Relaxed point defects in Ga4SbAs3 (P-43m)

Each is one defect in a periodic cell, named by the atoms that it adds and removes. Nearby atoms may have rearranged, and its site needn't be the most stable one. Unless it was free, the lattice is the bulk crystal's, which may come from another functional.

Ge in place of one As atom (As35Ga48GeSb12, charge -1), relaxed in r2SCAN+rVV10:
96
Lattice="5.7645 11.5289 5.7645 5.7645 5.7645 -11.5289 -5.7645 11.5289 -5.7645" pbc="T T T"
Ga 1.464 18.818 -15.78
As 2.881 11.532 -14.407
Ga 1.487 15.821 -13.023
Ga 4.259 18.786 -13.02
As 2.886 8.656 -11.53
Sb 0.009 11.53 -11.528
Sb 5.745 11.525 -11.529
As 2.876 14.414 -11.531
Sb -0.02 17.29 -11.533
Sb 5.761 17.292 -11.53
As 2.875 20.188 -11.531
Sb 5.756 23.057 -11.525
Ga 1.485 18.781 -10.059
Ga 4.301 10.009 -10.009
Ga 1.496 13.025 -10.031
Ga -1.484 15.808 -10.032
Ga 4.272 15.805 -10.04
Ga 7.248 18.782 -10.038
Ga 4.265 21.56 -10.041
Ge 5.765 8.639 -8.651
As 2.887 11.529 -8.656
As 0.003 20.174 -8.652
As 2.884 5.757 -8.628
As 0.009 8.643 -8.647
As -2.871 11.527 -8.646
As 8.647 11.531 -8.634
As 0.004 14.407 -8.649
As 5.765 14.407 -8.646
As 2.88 17.294 -8.647
As 5.764 20.179 -8.647
As 2.885 23.061 -8.645
As 5.763 25.94 -8.648
Ga 4.299 7.293 -7.287
Ga 1.504 10.043 -7.252
Ga 7.221 10.012 -7.294
Ga -1.482 13.029 -7.255
Ga 1.49 15.804 -7.259
Ga 7.253 15.805 -7.257
Ga 4.277 18.784 -7.258
Ga 1.489 21.572 -7.259
Ga 7.257 21.562 -7.257
Ga 4.274 24.554 -7.25
Ga 4.277 13.01 -7.25
Ga 10.041 18.78 -7.24
As 2.881 2.884 -5.757
Sb 0.005 5.764 -5.752
As -2.877 8.646 -5.767
As 2.881 8.631 -5.755
Sb -5.743 11.521 -5.764
Sb 0.001 11.522 -5.767
Sb 5.784 11.526 -5.761
As -2.88 14.395 -5.771
As 2.884 14.409 -5.763
As 8.649 14.409 -5.761
Sb 0 17.285 -5.766
Sb 5.766 17.291 -5.76
As 2.885 20.174 -5.767
Ga 1.493 7.266 -4.264
Ga -1.489 10.044 -4.27
Ga 4.274 10.046 -4.287
Ga 1.485 13.022 -4.277
Ga 7.244 13.028 -4.271
Ga -1.507 15.809 -4.279
Ga 4.274 15.804 -4.275
Ga 10.036 15.819 -4.28
Ga 1.49 18.781 -4.285
Ga 7.271 18.781 -4.277
Ga 4.281 21.57 -4.278
As -0.002 2.878 -2.878
As 2.881 5.761 -2.876
As -0.002 8.646 -2.882
As -2.882 11.526 -2.898
As 2.882 11.527 -2.881
As -0.005 14.412 -2.882
As 5.759 14.412 -2.87
As 2.884 17.292 -2.881
As 0.009 20.172 -2.889
Ga 1.487 4.28 -1.48
Ga -1.487 7.264 -1.489
Ga 4.277 7.26 -1.493
Ga 1.485 10.042 -1.494
Ga 4.269 13.02 -1.489
Ga 1.482 15.81 -1.49
Ga 7.251 15.809 -1.491
Ga -1.491 18.791 -1.502
Ga 4.282 18.785 -1.49
Ga 1.489 21.57 -1.5
As 2.878 8.644 0
Sb 5.765 11.526 0.003
As 2.876 14.409 0.004
Ga 1.485 7.244 1.485
Ga 4.271 10.039 1.488
Ga 7.256 13.021 1.493
Ga 4.269 15.807 1.492
Ga 1.488 18.788 1.485
As 2.885 11.527 2.885

S in place of one As atom (As17Ga24SSb6, charge -1), loosely relaxed in r2SCAN+rVV10:
48
Lattice="-5.7645 -5.7645 5.7645 -5.7645 5.7645 5.7645 -5.7645 0 -11.5289" pbc="T T T"
Ga -7.228 -1.399 -10.015
Ga -10.077 -1.549 -7.18
Ga -7.497 1.501 -7.218
Ga -10.149 4.398 -7.108
Sb -5.685 0.132 -5.898
As -8.532 -2.862 -5.785
Sb -11.583 -0.064 -5.662
As -8.745 2.923 -5.704
Sb -11.401 -5.507 -5.474
Ga -7.15 -1.375 -4.392
Ga -10.079 1.498 -4.23
Ga -9.735 -3.858 -3.841
S -12.176 -2.835 -2.882
As -8.604 0.004 -2.946
As -11.54 2.906 -2.865
As -5.768 2.863 -2.926
As -2.866 0.001 -2.83
Ga -9.808 -2.014 -2.004
Ga -4.288 -1.516 -1.505
Ga -12.936 1.435 -1.454
Ga -7.277 1.503 -1.507
Ga -9.974 4.295 -1.548
Sb -11.329 -0.235 -0.268
As -8.579 -2.901 0.012
Sb -5.79 0.004 -0.003
As -8.652 2.895 0.005
Ga -12.916 -1.474 1.379
Ga -10.088 1.406 1.381
Ga -9.971 -4.259 1.498
Ga -7.273 -1.464 1.518
Ga -4.34 1.509 1.538
Ga -7.258 4.281 1.523
As -11.526 2.872 2.807
As -5.836 -2.867 2.943
As -14.263 -0.043 2.858
As -8.682 0.018 2.888
As -3 -0.043 2.915
As -5.799 2.917 2.978
Ga -10.086 -1.503 4.236
Ga -12.946 1.461 4.301
Ga -7.28 1.462 4.338
Ga -7.233 -4.305 4.389
As -8.753 -2.894 5.744
Sb -11.472 -0.004 5.814
As -8.638 2.928 5.804
Ga -7.564 -1.415 7.268
Ga -10.07 1.578 7.309
As -8.763 0.095 8.735

S in place of one As atom (As17Ga24SSb6, charge -3), loosely relaxed in r2SCAN+rVV10:
48
Lattice="-5.7645 -5.7645 5.7645 -5.7645 5.7645 5.7645 -5.7645 0 -11.5289" pbc="T T T"
Sb -5.856 0.09 -11.43
Ga -7.51 1.794 -7.707
Sb -5.866 0.204 -6.044
As -8.603 -2.843 -5.826
As -8.751 2.888 -5.783
Ga -7.154 -1.386 -4.432
Ga -10.149 1.488 -4.361
Ga -9.797 -4.321 -4.337
Ga -12.827 -2.051 -3.652
As -8.571 0.102 -3.016
As -2.913 -0.046 -2.925
As -11.568 2.876 -2.904
S -10.596 -3.213 -2.523
Ga -7.261 -4.266 -1.551
Ga -13.074 1.467 -1.565
Ga -7.239 1.529 -1.551
Ga -4.299 -1.521 -1.52
Ga -9.696 -1.408 -1.494
Ga -10.07 4.317 -1.546
Sb -11.513 -0.081 -0.136
Sb -5.803 -0.001 -0.027
As -8.666 2.896 -0.048
As -8.515 -2.869 0.074
Ga -10.046 -4.333 1.38
Ga -12.963 -1.624 1.401
Ga -10.055 1.447 1.413
Ga -1.596 -1.501 1.522
Ga -4.293 1.497 1.452
Ga -7.244 4.275 1.452
Ga -7.213 -1.461 1.582
As -11.458 -2.918 2.826
As -14.272 -0.111 2.807
As -11.541 2.896 2.782
As -3.085 -0.119 2.896
As -8.654 0.037 2.894
As -5.772 2.92 2.886
As -5.838 -2.89 2.969
Ga -7.389 -4.264 4.295
Ga -10.015 -1.505 4.277
Ga -7.163 1.447 4.31
Ga -4.446 -1.479 4.385
Sb -11.528 0.03 5.727
As -8.671 2.849 5.732
As -8.64 -2.822 5.81
Sb -6.005 -0.161 5.987
Ga -10.081 1.52 7.311
As -8.66 -0.026 8.575
Ga -10.099 -1.353 10.077

S in place of one As atom (As17Ga24SSb6, charge -2, atomic moments summing to 0.6 μB), loosely relaxed in r2SCAN+rVV10:
48
Lattice="-5.7645 -5.7645 5.7645 -5.7645 5.7645 5.7645 -5.7645 0 -11.5289" pbc="T T T"
Ga -7.46 1.916 -7.778
Ga -10.129 4.369 -7.143
Sb -5.887 0.23 -6.055
As -8.543 -2.864 -5.824
As -8.721 2.874 -5.782
Sb -11.613 -5.659 -5.635
Sb -11.707 -0.232 -5.502
Ga -7.142 -1.373 -4.422
Ga -9.784 -4.297 -4.307
Ga -10.089 1.441 -4.331
Ga -13.218 -1.94 -3.812
As -8.525 0.082 -2.969
S -10.819 -2.833 -2.894
As -2.903 -0.051 -2.927
As -11.523 2.88 -2.916
Ga -4.277 -1.53 -1.517
Ga -9.702 -1.443 -1.493
Ga -12.994 1.475 -1.548
Ga -7.211 1.557 -1.545
Ga -10.074 4.325 -1.505
Sb -11.475 -0.088 -0.116
As -8.532 -2.929 0.038
Sb -5.809 -0.024 -0.045
As -8.648 2.9 -0.038
Ga -10.059 -4.355 1.386
Ga -12.987 -1.573 1.405
Ga -10.026 1.45 1.426
Ga -7.227 -1.495 1.531
Ga -4.322 1.427 1.482
Ga -7.234 4.218 1.51
Ga -1.574 -1.483 1.556
As -11.464 -2.888 2.805
As -11.512 2.89 2.787
As -5.819 -2.907 2.931
As -14.297 -0.084 2.857
As -3.033 -0.08 2.941
As -8.633 0.011 2.883
As -5.759 2.839 2.958
Ga -10.03 -1.504 4.238
Ga -12.954 1.468 4.232
Ga -7.35 -4.291 4.268
Ga -4.392 -1.522 4.379
Ga -7.198 1.378 4.386
As -8.723 -2.921 5.736
Sb -11.5 -0.024 5.773
As -8.648 2.861 5.765
Ga -10.066 1.523 7.292
As -8.729 0.036 8.691

S in place of one As atom (As35Ga48SSb12, charge +1), relaxed in r2SCAN+rVV10:
96
Lattice="5.7645 11.5289 5.7645 5.7645 5.7645 -11.5289 -5.7645 11.5289 -5.7645" pbc="T T T"
As 0.001 14.407 -14.409
As 2.878 17.301 -14.389
Ga 4.273 13.012 -13.015
Ga 1.492 15.792 -13.02
Ga 4.273 24.544 -13.01
Sb 5.74 5.773 -11.515
As 2.886 14.404 -11.522
Sb 0.023 17.301 -11.536
As 2.881 20.159 -11.533
Ga 4.251 10.059 -10.056
Ga -1.497 15.811 -10.052
Ga 1.483 13.017 -10.042
Ga 4.271 15.809 -10.039
Ga 1.491 18.789 -10.024
Ga 4.274 21.581 -10.04
Ga 7.25 24.547 -10.037
S 5.763 8.651 -8.647
As -2.89 11.53 -8.641
As 2.885 11.521 -8.628
As -0.002 14.418 -8.641
As 5.764 14.413 -8.646
As 2.886 17.292 -8.642
As 0.001 20.175 -8.642
As 5.764 20.168 -8.646
As 2.882 23.053 -8.642
Ga 1.471 10.044 -7.258
Ga -1.498 13.018 -7.25
Ga 4.273 13.034 -7.255
Ga 1.49 15.813 -7.25
Ga 7.254 15.811 -7.259
Ga 1.49 21.571 -7.251
Ga 7.25 21.581 -7.257
Ga 4.276 24.549 -7.255
Ga 4.253 7.238 -7.236
Ga 7.273 10.054 -7.245
Ga 4.271 18.791 -7.248
As 2.883 8.663 -5.775
Sb 0.001 11.532 -5.755
Sb 5.747 11.513 -5.776
As -2.893 14.428 -5.753
As 2.882 14.41 -5.762
As 8.641 14.408 -5.769
Sb 0.005 17.3 -5.757
Sb 5.762 17.288 -5.765
As 2.88 20.177 -5.757
As 8.645 20.16 -5.757
Sb 5.759 23.052 -5.759
As 2.885 25.937 -5.768
Ga 1.487 7.248 -4.287
Ga -1.499 10.044 -4.28
Ga 4.273 10.039 -4.265
Ga -4.262 13.005 -4.287
Ga 1.497 13.022 -4.273
Ga 7.262 13.008 -4.286
Ga -1.476 15.804 -4.278
Ga 4.272 15.808 -4.274
Ga 10.034 15.791 -4.273
Ga 1.493 18.794 -4.264
Ga 7.233 18.789 -4.276
Ga 4.266 21.574 -4.271
As -2.879 5.761 -2.881
As 2.89 5.768 -2.885
As 0.003 8.646 -2.88
As 2.889 11.53 -2.879
As 0.006 14.408 -2.882
As 5.772 14.405 -2.897
As 2.887 17.295 -2.878
As 8.65 17.303 -2.901
As -0.01 20.18 -2.874
As 5.758 20.177 -2.88
Ga 1.49 4.279 -1.509
Ga 4.277 7.258 -1.488
Ga 1.495 10.044 -1.491
Ga -1.473 13.021 -1.488
Ga 4.283 13.026 -1.49
Ga 1.496 15.806 -1.495
Ga 7.258 15.804 -1.493
Ga 4.272 18.791 -1.487
Ga 1.487 21.578 -1.48
Sb 0.021 5.752 0.012
As 2.886 8.645 0.001
Sb 0.004 11.522 0.004
Sb 5.767 11.527 0.003
As 2.887 14.41 -0.002
Sb 0.006 17.285 -0.001
Sb 5.763 17.287 -0.009
As 2.875 20.173 0.007
Ga 1.49 7.271 1.49
Ga 4.271 10.047 1.489
Ga 1.492 13.025 1.485
Ga 7.254 13.024 1.486
Ga 4.272 15.807 1.486
As 2.88 5.754 2.865
As 2.881 11.531 2.883
As 5.765 14.412 2.878
Ga 4.273 13.027 4.262

S in place of one As atom (As17Ga24SSb6, charge +1), relaxed in HSE06:
48
Lattice="-5.7645 -5.7645 5.7645 -5.7645 5.7645 5.7645 -5.7645 0 -11.5289" pbc="T T T"
Ga -7.276 1.477 -7.241
As -8.646 -2.861 -5.769
Sb -11.515 -0.017 -5.756
Sb -5.737 0.018 -5.788
As -8.644 2.902 -5.77
Ga -10.017 -4.284 -4.295
Ga -7.233 -1.478 -4.295
Ga -10.038 1.488 -4.282
S -11.524 -2.887 -2.889
As -14.413 -0.012 -2.864
As -8.646 -0.012 -2.909
As -2.881 0.005 -2.886
As -11.53 2.881 -2.886
As -5.768 2.879 -2.878
Ga -7.228 -4.269 -1.498
Ga -10.018 -1.484 -1.489
Ga -4.27 -1.492 -1.501
Ga -13.019 1.485 -1.489
Ga -7.256 1.477 -1.487
Ga -10.033 4.262 -1.497
As -8.645 -2.9 -0.017
Sb -11.538 -0.017 -0.016
Sb -5.759 -0.006 -0.01
Sb -0.024 0.017 0.014
As -8.642 2.876 -0.008
Ga -10.037 -4.267 1.495
Ga -13.016 -1.482 1.499
Ga -7.25 -1.486 1.475
Ga -10.023 1.472 1.471
Ga -4.298 1.495 1.491
Ga -7.256 4.273 1.492
As -5.758 -2.888 2.868
As -14.413 0.014 2.897
As -8.646 -0.016 2.878
As -2.877 0.013 2.859
As -11.515 2.879 2.855
As -5.775 2.881 2.9
Ga -7.253 -4.267 4.262
Ga -10.04 -1.487 4.281
Ga -4.275 -1.485 4.257
Ga -7.266 1.47 4.283
Ga -4.293 4.285 4.289
As -8.647 -2.901 5.774
Sb -11.531 -0.007 5.765
As -8.648 2.876 5.76
Ga -7.275 -1.48 7.241
Ga -10.033 1.478 7.241
Ga -7.257 4.262 7.25

S in place of one As atom (As17Ga24SSb6, atomic moments summing to 0.5 μB), relaxed in HSE06:
48
Lattice="-5.7645 -5.7645 5.7645 -5.7645 5.7645 5.7645 -5.7645 0 -11.5289" pbc="T T T"
Ga -7.295 1.482 -7.245
Sb -5.746 0.04 -5.782
As -8.662 2.908 -5.77
Sb -11.554 -5.717 -5.731
As -8.652 -2.861 -5.745
Sb -11.552 -0.034 -5.721
Ga -10.003 -4.294 -4.252
Ga -7.244 -1.449 -4.288
Ga -10.064 1.507 -4.282
Ga -13.071 -1.492 -4.213
S -11.523 -2.914 -2.867
As -5.765 -2.86 -2.898
As -8.654 0.022 -2.906
As -2.885 0.004 -2.871
As -11.538 2.912 -2.877
As -5.768 2.872 -2.871
As -14.437 0.035 -2.845
Ga -7.236 -4.244 -1.483
Ga -10.009 -1.481 -1.5
Ga -4.281 -1.488 -1.479
Ga -13.021 1.51 -1.473
Ga -7.266 1.481 -1.481
Ga -10.034 4.28 -1.485
As -8.647 -2.869 -0.001
Sb -11.541 -0.025 -0.019
Sb -5.772 0.008 0.008
As -8.653 2.882 0.004
Ga -10.032 -4.259 1.503
Ga -13.01 -1.503 1.499
Ga -7.266 -1.461 1.505
Ga -1.507 -1.474 1.496
Ga -10.048 1.481 1.479
Ga -4.302 1.522 1.494
Ga -7.26 4.276 1.499
As -5.78 -2.87 2.89
As -14.386 0.001 2.903
As -8.662 0.019 2.891
As -2.909 0.018 2.88
As -5.779 2.892 2.913
Ga -7.269 -4.246 4.282
Ga -10.05 -1.469 4.28
Ga -4.296 -1.488 4.29
Ga -7.266 1.475 4.306
As -8.659 -2.863 5.777
Sb -11.538 0.01 5.775
As -8.656 2.882 5.779
Ga -10.054 1.497 7.268
Ga -10.07 -1.449 10.065

S in place of one As atom (As17Ga24SSb6, charge -1), loosely relaxed in HSE06:
48
Lattice="-5.7645 -5.7645 5.7645 -5.7645 5.7645 5.7645 -5.7645 0 -11.5289" pbc="T T T"
Ga -7.214 -1.398 -10.024
Ga -10.084 -1.539 -7.179
Ga -7.5 1.504 -7.221
Sb -5.706 0.126 -5.893
As -8.533 -2.859 -5.797
Sb -11.596 -0.068 -5.659
As -8.748 2.922 -5.694
Sb -11.39 -5.497 -5.465
Ga -7.159 -1.381 -4.381
Ga -10.091 1.492 -4.232
Ga -9.724 -3.855 -3.847
S -12.179 -2.842 -2.884
As -8.605 0.016 -2.939
As -11.546 2.902 -2.857
As -2.864 0.004 -2.836
Ga -9.799 -2 -1.998
Ga -7.188 -4.304 -1.465
Ga -4.284 -1.512 -1.503
Ga -7.261 1.501 -1.505
Ga -9.986 4.299 -1.539
Ga -12.926 1.419 -1.44
Ga -15.915 -1.359 -1.333
Sb -11.301 -0.241 -0.277
As -8.581 -2.896 0.017
Sb -5.783 0 -0.002
As -8.654 2.887 0
Ga -12.909 -1.46 1.366
Ga -10.096 1.401 1.375
Ga -9.98 -4.266 1.488
Ga -7.267 -1.463 1.519
Ga -4.342 1.507 1.535
Ga -7.259 4.279 1.515
As -11.533 -2.893 2.829
As -11.523 2.872 2.813
As -5.835 -2.871 2.947
As -14.271 -0.049 2.858
As -8.683 0.02 2.886
As -2.994 -0.047 2.91
As -5.795 2.924 2.978
Ga -10.088 -1.499 4.238
Ga -7.275 1.462 4.336
Ga -7.225 -4.315 4.397
As -8.751 -2.896 5.741
Sb -11.482 -0.003 5.806
As -8.637 2.925 5.804
Ga -7.564 -1.422 7.275
Ga -10.078 1.572 7.301
As -8.765 0.101 8.736

S in place of one As atom (As17Ga24SSb6, charge -3), loosely relaxed in HSE06:
48
Lattice="-5.7645 -5.7645 5.7645 -5.7645 5.7645 5.7645 -5.7645 0 -11.5289" pbc="T T T"
Ga -7.504 1.792 -7.701
Sb -5.873 0.201 -6.038
As -8.593 -2.842 -5.831
As -8.752 2.885 -5.773
Sb -11.613 -5.673 -5.665
Ga -7.154 -1.383 -4.431
Ga -10.153 1.48 -4.363
Ga -9.795 -4.312 -4.336
Ga -12.818 -2.033 -3.671
As -8.564 0.107 -3.009
As -2.905 -0.049 -2.925
As -11.576 2.874 -2.909
S -10.588 -3.219 -2.518
Ga -13.071 1.459 -1.564
Ga -7.259 -4.267 -1.545
Ga -4.294 -1.52 -1.515
Ga -9.698 -1.415 -1.498
Ga -7.226 1.529 -1.547
Ga -10.085 4.318 -1.54
Sb -11.506 -0.082 -0.135
As -8.664 2.897 -0.052
Sb -5.799 -0.008 -0.019
As -8.527 -2.876 0.076
Ga -10.054 -4.346 1.378
Ga -12.974 -1.609 1.4
Ga -10.054 1.447 1.412
Ga -4.282 1.493 1.445
Ga -1.597 -1.492 1.516
Ga -7.238 4.27 1.452
Ga -7.222 -1.465 1.577
As -11.465 -2.912 2.812
As -14.286 -0.105 2.818
As -11.539 2.896 2.786
As -3.087 -0.124 2.901
As -8.66 0.032 2.896
As -5.758 2.917 2.887
As -5.848 -2.893 2.971
Ga -7.391 -4.268 4.307
Ga -10.024 -1.51 4.277
Ga -7.161 1.444 4.306
Ga -4.453 -1.479 4.388
Sb -11.523 0.028 5.729
As -8.667 2.841 5.735
As -8.639 -2.809 5.805
Sb -6.015 -0.149 5.975
Ga -10.087 1.52 7.31
As -8.661 -0.016 8.563
Ga -10.085 -1.35 10.077

S in place of one As atom (As17Ga24SSb6, charge -2, atomic moments summing to 0.5 μB), loosely relaxed in HSE06:
48
Lattice="-5.7645 -5.7645 5.7645 -5.7645 5.7645 5.7645 -5.7645 0 -11.5289" pbc="T T T"
Ga -7.461 1.909 -7.766
Sb -5.9 0.231 -6.059
As -8.538 -2.864 -5.828
As -8.723 2.871 -5.772
Sb -11.594 -5.664 -5.636
Sb -11.716 -0.232 -5.505
Ga -7.138 -1.369 -4.427
Ga -4.309 1.4 -4.387
Ga -9.778 -4.295 -4.306
Ga -10.099 1.432 -4.337
Ga -13.219 -1.932 -3.818
As -8.524 0.085 -2.971
S -10.805 -2.833 -2.897
As -2.904 -0.042 -2.923
As -11.518 2.883 -2.917
Ga -4.277 -1.531 -1.516
Ga -9.703 -1.444 -1.495
Ga -12.981 1.474 -1.543
Ga -7.204 1.547 -1.54
Ga -10.083 4.332 -1.495
Ga -15.883 -1.399 -1.385
Sb -11.467 -0.089 -0.116
As -8.54 -2.929 0.046
Sb -5.797 -0.022 -0.04
As -8.646 2.898 -0.044
Ga -12.983 -1.568 1.4
Ga -10.032 1.452 1.423
Ga -7.222 -1.494 1.529
Ga -4.316 1.428 1.485
Ga -7.24 4.221 1.508
Ga -1.565 -1.478 1.55
As -11.467 -2.89 2.802
As -11.519 2.889 2.791
As -5.82 -2.906 2.934
As -14.299 -0.089 2.859
As -3.028 -0.086 2.943
As -8.638 0.01 2.879
As -5.764 2.841 2.956
Ga -10.039 -1.501 4.241
Ga -12.961 1.467 4.238
Ga -7.34 -4.297 4.28
Ga -4.395 -1.515 4.385
Ga -7.198 1.372 4.387
As -8.727 -2.919 5.729
Sb -11.513 -0.023 5.773
As -8.646 2.86 5.766
Ga -10.074 1.52 7.286
As -8.725 0.048 8.689

Se in place of one As atom (As17Ga24Sb6Se, charge -1), loosely relaxed in r2SCAN+rVV10:
48
Lattice="-5.7645 -5.7645 5.7645 -5.7645 5.7645 5.7645 -5.7645 0 -11.5289" pbc="T T T"
Ga -10.01 -1.523 -7.262
Ga -7.397 1.453 -7.167
Sb -5.694 0.006 -5.852
As -8.674 -2.93 -5.785
As -8.73 2.859 -5.7
Sb -11.401 -5.595 -5.595
Ga -7.241 -1.499 -4.404
Ga -12.956 4.309 -4.326
Ga -10.102 1.479 -4.239
Ga -10.044 -3.978 -3.811
As -8.623 -0.023 -2.95
As -5.775 -2.841 -2.901
As -2.81 -0.046 -2.887
As -5.679 2.776 -2.901
As -11.53 2.892 -2.872
Se -12.064 -2.38 -2.474
Ga -9.942 4.251 -1.551
Ga -4.255 -1.488 -1.506
Ga -13.043 1.513 -1.506
Ga -7.243 1.452 -1.517
Ga -15.853 -1.422 -1.407
Ga -9.965 -1.379 -1.405
As -8.626 -2.945 -0.059
Sb -11.564 0.03 0.04
Sb -5.756 -0.013 0.001
As -8.623 2.851 -0.014
Ga -9.961 -4.349 1.478
Ga -12.938 -1.628 1.5
Ga -7.287 -1.499 1.455
Ga -10.062 1.523 1.5
Ga -4.29 1.488 1.516
Ga -7.205 4.236 1.466
As -14.316 -0.124 2.782
As -5.816 -2.852 2.883
As -8.671 -0.007 2.858
As -2.885 -0.023 2.856
As -5.754 2.883 2.918
Ga -13.011 1.414 4.178
Ga -7.191 -4.327 4.314
Ga -10.04 -1.518 4.253
Ga -7.266 1.464 4.261
As -8.675 -2.925 5.744
Sb -11.507 0.005 5.738
Sb -5.769 -0.034 5.757
As -8.631 2.893 5.753
Ga -7.471 -1.348 7.171
Ga -10.094 1.567 7.246
As -8.762 0.085 8.652

Se in place of one As atom (As35Ga48Sb12Se, charge +1), relaxed in r2SCAN+rVV10:
96
Lattice="5.7645 11.5289 5.7645 5.7645 5.7645 -11.5289 -5.7645 11.5289 -5.7645" pbc="T T T"
As 0.001 14.405 -14.408
As 2.895 17.286 -14.39
Ga 1.491 15.791 -13.022
As 2.887 14.405 -11.524
Sb 0.023 17.289 -11.524
As 2.898 20.156 -11.519
Ga 4.194 10.099 -10.106
Ga 1.477 13.028 -10.045
Ga 7.253 13.034 -10.036
Ga -1.497 15.806 -10.045
Ga 4.273 15.81 -10.041
Ga 1.491 18.791 -10.023
Ga 4.281 21.581 -10.033
Ga 7.253 24.548 -10.038
Se 5.76 8.649 -8.649
As -2.885 11.531 -8.644
As 2.87 11.535 -8.631
As 0.002 14.42 -8.642
As 5.765 14.414 -8.647
As 2.888 17.292 -8.643
As 0.002 20.174 -8.64
As 5.765 20.167 -8.647
As 2.882 23.054 -8.641
Ga 1.47 10.043 -7.259
Ga -1.485 13.017 -7.261
Ga 4.277 13.033 -7.258
Ga 1.494 15.811 -7.251
Ga 7.256 15.81 -7.258
Ga 1.491 21.572 -7.25
Ga 7.243 21.583 -7.265
Ga 4.275 24.549 -7.253
Ga 4.203 7.19 -7.197
Ga 7.328 10.097 -7.199
Ga 4.273 18.79 -7.249
As 2.871 8.661 -5.761
Sb 0.001 11.531 -5.756
Sb 5.751 11.525 -5.763
As -2.874 14.425 -5.77
As 2.885 14.408 -5.762
As 8.643 14.406 -5.767
Sb 0.008 17.296 -5.759
Sb 5.761 17.285 -5.766
Sb 11.507 17.287 -5.766
As 2.882 20.176 -5.76
As 8.627 20.155 -5.775
Sb 5.76 23.053 -5.759
As 2.885 25.937 -5.767
Ga 1.482 7.248 -4.276
Ga -1.49 10.035 -4.282
Ga 4.276 10.036 -4.265
Ga -4.21 12.958 -4.335
Ga 1.499 13.02 -4.275
Ga 7.26 13.019 -4.273
Ga -1.471 15.802 -4.278
Ga 4.272 15.807 -4.273
Ga 10.038 15.789 -4.272
Ga 1.497 18.79 -4.27
Ga 7.228 18.787 -4.276
Ga 4.268 21.573 -4.273
As -2.878 5.761 -2.882
As 2.89 5.767 -2.883
As 0.004 8.646 -2.878
As 2.889 11.526 -2.879
As 0.01 14.407 -2.882
As 5.766 14.407 -2.887
As -2.865 17.297 -2.898
As 2.887 17.293 -2.878
As 8.633 17.285 -2.903
As -0.001 20.177 -2.881
As 5.756 20.176 -2.88
Ga 1.491 4.276 -1.51
Ga -1.492 7.254 -1.492
Ga 4.278 7.256 -1.486
Ga 1.497 10.042 -1.49
Ga -1.468 13.02 -1.49
Ga 4.28 13.022 -1.488
Ga 1.497 15.806 -1.493
Ga 7.249 15.8 -1.488
Ga -1.479 18.788 -1.481
Ga 4.272 18.788 -1.488
Ga 1.494 21.571 -1.492
Sb 0.02 5.76 0
As 2.887 8.643 0.003
Sb 0.008 11.521 0.005
Sb 5.768 11.526 0.003
As 2.886 14.409 -0.001
Sb 0.009 17.285 0.001
Sb 5.763 17.29 -0.004
As 2.877 20.172 0.005
Ga 4.274 10.046 1.489
Ga 1.493 13.024 1.487
Ga 7.256 13.022 1.485
Ga 4.272 15.808 1.485
As 2.884 11.529 2.884
As 5.767 14.412 2.875
Ga 4.277 13.029 4.259

Se in place of one As atom (As17Ga24Sb6Se, atomic moments summing to 0.4 μB), relaxed in HSE06:
48
Lattice="-5.7645 -5.7645 5.7645 -5.7645 5.7645 5.7645 -5.7645 0 -11.5289" pbc="T T T"
Ga -7.344 1.432 -7.194
As -8.638 -2.861 -5.755
Sb -5.742 0.027 -5.766
As -8.674 2.909 -5.759
Sb -11.548 -0.014 -5.738
Ga -9.953 -4.348 -4.305
Ga -7.238 -1.459 -4.276
Ga -10.069 1.511 -4.273
Se -11.527 -2.908 -2.87
As -5.762 -2.861 -2.885
As -8.641 0.031 -2.906
As -2.884 0.002 -2.87
As -11.538 2.917 -2.876
As -5.762 2.869 -2.873
Ga -7.234 -4.246 -1.482
Ga -4.28 -1.486 -1.475
Ga -9.966 -1.433 -1.452
Ga -13.015 1.511 -1.483
Ga -7.258 1.487 -1.478
Ga -10.033 4.282 -1.486
As -8.633 -2.87 0.011
Sb -11.542 -0.008 -0.005
Sb -5.771 0.007 0.01
As -8.654 2.882 0.003
Ga -10.026 -4.26 1.505
Ga -13 -1.512 1.499
Ga -7.263 -1.458 1.515
Ga -1.507 -1.475 1.496
Ga -10.05 1.494 1.487
Ga -4.304 1.518 1.495
Ga -7.262 4.275 1.496
As -5.785 -2.872 2.891
As -14.37 -0.014 2.903
As -8.665 0.026 2.891
As -2.923 0.001 2.88
As -5.783 2.89 2.901
Ga -7.271 -4.244 4.282
Ga -10.055 -1.466 4.272
Ga -4.303 -1.499 4.29
Ga -7.27 1.484 4.296
Ga -4.312 4.302 4.289
Sb -5.793 -5.733 5.78
As -8.673 -2.863 5.769
Sb -11.539 0.008 5.776
As -8.657 2.883 5.779
Ga -7.35 -1.436 7.264
Ga -10.062 1.504 7.266
As -8.687 0.042 8.685

Se in place of one As atom (As17Ga24Sb6Se, charge -1), relaxed in HSE06:
48
Lattice="-5.7645 -5.7645 5.7645 -5.7645 5.7645 5.7645 -5.7645 0 -11.5289" pbc="T T T"
Ga -10.012 -1.525 -7.261
Ga -7.393 1.452 -7.17
Ga -10.095 4.339 -7.17
As -8.676 -2.943 -5.799
Sb -5.699 0.007 -5.849
As -8.722 2.862 -5.706
Sb -11.372 -5.59 -5.594
Ga -7.244 -1.512 -4.414
Ga -12.947 4.327 -4.33
Ga -10.092 1.479 -4.246
Ga -10.024 -3.976 -3.808
As -8.618 -0.031 -2.954
As -5.779 -2.846 -2.902
As -2.816 -0.039 -2.885
As -5.68 2.769 -2.895
As -11.522 2.899 -2.886
Se -12.075 -2.377 -2.472
Ga -4.259 -1.49 -1.503
Ga -13.029 1.52 -1.512
Ga -7.252 1.453 -1.507
Ga -9.949 4.254 -1.546
Ga -9.974 -1.386 -1.415
As -8.625 -2.942 -0.063
Sb -11.57 0.022 0.029
Sb -5.755 -0.01 -0.004
As -8.636 2.852 -0.001
Ga -9.965 -4.347 1.468
Ga -12.933 -1.627 1.499
Ga -7.284 -1.494 1.452
Ga -10.071 1.507 1.498
Ga -4.29 1.491 1.502
Ga -7.207 4.243 1.467
As -14.318 -0.137 2.781
As -5.82 -2.854 2.885
As -8.667 -0.005 2.865
As -2.894 -0.018 2.853
As -5.758 2.877 2.914
Ga -13.017 1.407 4.177
Ga -7.182 -4.337 4.325
Ga -10.049 -1.509 4.258
Ga -7.262 1.464 4.276
As -8.671 -2.917 5.736
Sb -11.512 0.015 5.747
Sb -5.765 -0.038 5.763
As -8.632 2.899 5.765
Ga -7.475 -1.342 7.179
Ga -10.094 1.563 7.252
As -8.761 0.089 8.667
